Relaxed structures: Cs3CdCl5

In Cs3CdCl5, one Cd atom in 4 was replaced by Li, Ga or In. All runs used one cell of 36 atoms, in which the atoms and the lattice relaxed.

Cs3CdCl5 (I4/mcm), relaxed in r2SCAN:
{"group": "I4/mcm", "cell": {"a": 9.211, "c": 15.345}, "sites": [["Cd", "4b", 0, 0.5, 0.25], ["Cl", "4c", 0, 0, 0], ["Cl", "16l", 0.1498, 0.3502, 0.3481], ["Cs", "4a", 0, 0, 0.25], ["Cs", "8h", 0.1595, 0.3405, 0]]}

Li substituting for Cd in Cs3CdCl5 (I4/mcm), 1 in 4, spin-polarized, relaxed in r2SCAN:
{"group": "P-42m", "cell": {"a": 9.217, "c": 15.113}, "sites": [["Cd", "1a", 0, 0, 0], ["Cd", "1b", 0.5, 0.5, 0.5], ["Cd", "1d", 0.5, 0.5, 0], ["Cl", "4m", 0, 0.5, 0.2497], ["Cl", "4n", 0.1446, 0.1446, 0.4053], ["Cl", "4n", 0.1502, 0.1502, 0.099], ["Cl", "4n", 0.3503, 0.3503, 0.8998], ["Cl", "4n", 0.3513, 0.3513, 0.5999], ["Cs", "2e", 0, 0.5, 0], ["Cs", "2f", 0, 0.5, 0.5], ["Cs", "4n", 0.1547, 0.1547, 0.743], ["Cs", "4n", 0.3383, 0.3383, 0.2546], ["Li", "1c", 0, 0, 0.5]]}

Li substituting for Cd in Cs3CdCl5 (I4/mcm), 1 in 4, spin-polarized, relaxed in PBEsol:
{"group": "P-42m", "cell": {"a": 9.073, "c": 14.953}, "sites": [["Cd", "1a", 0, 0, 0], ["Cd", "1b", 0.5, 0.5, 0.5], ["Cd", "1d", 0.5, 0.5, 0], ["Cl", "4m", 0, 0.5, 0.249], ["Cl", "4n", 0.1436, 0.1436, 0.4029], ["Cl", "4n", 0.151, 0.151, 0.0997], ["Cl", "4n", 0.3496, 0.3496, 0.899], ["Cl", "4n", 0.3501, 0.3501, 0.6002], ["Cs", "2e", 0, 0.5, 0], ["Cs", "2f", 0, 0.5, 0.5], ["Cs", "4n", 0.155, 0.155, 0.7435], ["Cs", "4n", 0.338, 0.338, 0.2546], ["Li", "1c", 0, 0, 0.5]]}

Ga substituting for Cd in Cs3CdCl5 (I4/mcm), 1 in 4, spin-polarized, relaxed in r2SCAN:
{"group": "P-42m", "cell": {"a": 9.222, "c": 15.299}, "sites": [["Cd", "1a", 0, 0, 0], ["Cd", "1b", 0.5, 0.5, 0.5], ["Cd", "1d", 0.5, 0.5, 0], ["Cl", "4m", 0, 0.5, 0.2505], ["Cl", "4n", 0.1479, 0.1479, 0.4035], ["Cl", "4n", 0.1496, 0.1496, 0.0983], ["Cl", "4n", 0.3503, 0.3503, 0.9018], ["Cl", "4n", 0.3504, 0.3504, 0.5982], ["Cs", "2e", 0, 0.5, 0], ["Cs", "2f", 0, 0.5, 0.5], ["Cs", "4n", 0.1595, 0.1595, 0.7495], ["Cs", "4n", 0.3403, 0.3403, 0.2504], ["Ga", "1c", 0, 0, 0.5]]}

Ga substituting for Cd in Cs3CdCl5 (I4/mcm), 1 in 4, spin-polarized, relaxed in PBEsol:
{"group": "P-42m", "cell": {"a": 9.095, "c": 15.104}, "sites": [["Cd", "1a", 0, 0, 0], ["Cd", "1b", 0.5, 0.5, 0.5], ["Cd", "1d", 0.5, 0.5, 0], ["Cl", "4m", 0, 0.5, 0.2508], ["Cl", "4n", 0.1487, 0.1487, 0.4024], ["Cl", "4n", 0.1502, 0.1502, 0.0992], ["Cl", "4n", 0.3496, 0.3496, 0.901], ["Cl", "4n", 0.3499, 0.3499, 0.5992], ["Cs", "2e", 0, 0.5, 0], ["Cs", "2f", 0, 0.5, 0.5], ["Cs", "4n", 0.1599, 0.1599, 0.7497], ["Cs", "4n", 0.3401, 0.3401, 0.2503], ["Ga", "1c", 0, 0, 0.5]]}

In substituting for Cd in Cs3CdCl5 (I4/mcm), 1 in 4, spin-polarized, relaxed in r2SCAN:
{"group": "P-42m", "cell": {"a": 9.206, "c": 15.499}, "sites": [["Cd", "1a", 0, 0, 0], ["Cd", "1b", 0.5, 0.5, 0.5], ["Cd", "1d", 0.5, 0.5, 0], ["Cl", "4m", 0, 0.5, 0.2472], ["Cl", "4n", 0.1494, 0.1494, 0.0977], ["Cl", "4n", 0.1561, 0.1561, 0.3967], ["Cl", "4n", 0.3495, 0.3495, 0.9037], ["Cl", "4n", 0.3503, 0.3503, 0.5979], ["Cs", "2e", 0, 0.5, 0], ["Cs", "2f", 0, 0.5, 0.5], ["Cs", "4n", 0.1605, 0.1605, 0.7516], ["Cs", "4n", 0.3426, 0.3426, 0.2464], ["In", "1c", 0, 0, 0.5]]}

In substituting for Cd in Cs3CdCl5 (I4/mcm), 1 in 4, spin-polarized, relaxed in PBEsol:
{"group": "P-42m", "cell": {"a": 9.081, "c": 15.298}, "sites": [["Cd", "1a", 0, 0, 0], ["Cd", "1b", 0.5, 0.5, 0.5], ["Cd", "1d", 0.5, 0.5, 0], ["Cl", "4m", 0, 0.5, 0.2466], ["Cl", "4n", 0.1499, 0.1499, 0.0986], ["Cl", "4n", 0.1569, 0.1569, 0.3956], ["Cl", "4n", 0.3489, 0.3489, 0.9028], ["Cl", "4n", 0.3497, 0.3497, 0.5987], ["Cs", "2e", 0, 0.5, 0], ["Cs", "2f", 0, 0.5, 0.5], ["Cs", "4n", 0.1608, 0.1608, 0.7518], ["Cs", "4n", 0.3424, 0.3424, 0.2461], ["In", "1c", 0, 0, 0.5]]}
